Relaxed surfaces of Er2RhSi3 (Fddd)

Miller indices refer to the conventional cell with roughly a = 8.1 Å, b = 14.0 Å, c = 15.9 Å. A slab's termination, or an adsorbate's site, needn't be the most stable one. Unless it was free, the lattice is the bulk crystal's, which may come from another functional.

A (113) slab (24 Er, 12 Rh and 36 Si atoms), relaxed in r2SCAN:
72
Lattice="8.0816 0 0 -2.0238 13.162 0 0 0 27.9415" pbc="T T F"
Er 3.97 8.771 7.894
Si 3.955 11.662 7.946
Si -0.097 11.9 8.455
Rh 5.952 10.619 8.628
Si 1.936 10.657 8.613
Er 4.126 0.54 8.725
Er 7.888 0.554 8.732
Si 4.014 3.587 8.947
Si -0.018 3.567 8.967
Si 1.995 2.544 9.538
Rh 6.026 2.555 9.583
Er 6.059 5.476 9.839
Si 6.1 8.585 9.811
Er 2.021 5.487 9.885
Rh 2.09 8.614 9.864
Si 0.036 7.627 10.478
Rh 2.002 0.434 10.643
Si 4.066 7.678 10.618
Er 4.075 10.737 10.823
Er -0.001 10.568 10.936
Si 6.043 0.676 11.01
Si 1.974 12.922 11.686
Si 6.076 12.928 11.687
Er 0.014 2.772 11.889
Er 4.009 2.762 11.875
Si -0.007 5.881 12.076
Si 4.045 5.854 12.089
Rh 2.013 4.933 12.758
Si 6.065 4.916 12.774
Er 2.012 7.984 12.879
Er 6.084 7.967 12.89
Si 2.015 11.06 13.115
Si 6.066 11.052 13.1
Rh -0.003 10.113 13.807
Si 4.04 10.097 13.797
Er 2.017 0.01 13.928
Er 4.04 13.152 14.014
Rh 6.061 3.049 14.134
Si 2.018 3.065 14.145
Si -0.009 2.11 14.841
Si 4.043 2.102 14.826
Er -0.026 5.195 15.051
Er 4.046 5.178 15.063
Si -0.007 8.246 15.167
Rh 4.045 8.229 15.183
Si 2.013 7.308 15.853
Si 6.065 7.281 15.866
Er 2.049 10.4 16.066
Er 6.044 10.39 16.052
Si -0.018 0.234 16.254
Si 4.084 0.24 16.255
Si 0.015 12.486 16.932
Er 6.059 2.594 17.005
Er 1.983 2.425 17.118
Si 1.991 5.484 17.323
Rh 4.056 12.728 17.298
Si 6.022 5.535 17.464
Rh 3.967 4.548 18.078
Si -0.042 4.577 18.13
Er -0.001 7.686 18.102
Er 4.037 7.675 18.056
Rh 0.032 10.607 18.358
Si 4.063 10.618 18.404
Si 2.044 9.575 18.995
Si 6.076 9.595 18.975
Er -1.83 12.608 19.21
Er 1.932 12.622 19.216
Rh 0.106 2.543 19.313
Si 4.122 2.505 19.328
Si 6.155 1.262 19.486
Si 2.103 1.5 19.996
Er 2.088 4.391 20.048

A (001) slab (16 Er, 8 Rh and 24 Si atoms), relaxed in r2SCAN:
48
Lattice="8.0793 0 0 4.0397 6.9995 0 0 0 31.1572" pbc="T T F"
Er 3.03 1.75 7.971
Er 7.069 1.75 7.974
Rh 1.013 0.705 9.522
Rh 5.046 2.795 9.522
Si 5.05 0.464 9.637
Si 9.089 3.036 9.637
Si 3.082 4.1 9.603
Si 7.017 4.102 9.605
Si 7.017 6.399 9.603
Si 11.161 6.398 9.605
Er 3.03 1.75 11.619
Er 7.069 1.75 11.621
Er 5.05 5.25 11.589
Er 9.089 5.25 11.635
Si 1 0.582 13.604
Si 5.057 0.58 13.569
Si 5.059 2.918 13.604
Si 9.081 2.92 13.569
Si 3.035 4.09 13.577
Rh 7.067 4.086 13.599
Si 7.064 6.409 13.577
Rh 11.112 6.413 13.599
Er 3.03 1.75 15.592
Er 7.069 1.75 15.588
Er 5.05 5.25 15.565
Er 9.089 5.25 15.569
Si 1.015 0.59 17.58
Rh 5.047 0.587 17.559
Si 5.044 2.909 17.58
Rh 9.092 2.913 17.559
Si 3.02 4.081 17.554
Si 7.077 4.08 17.588
Si 7.079 6.418 17.554
Si 11.101 6.42 17.588
Er 7.069 1.75 19.522
Er 5.05 5.25 19.538
Er 9.089 5.25 19.536
Er 3.03 1.75 19.568
Si 7.07 3.963 21.52
Si 11.108 6.536 21.52
Si 1.062 0.6 21.554
Si 4.998 0.602 21.552
Si 4.997 2.9 21.554
Si 9.141 2.898 21.552
Rh 3.033 4.205 21.635
Rh 7.066 6.295 21.635
Er 5.05 5.25 23.186
Er 9.089 5.25 23.183
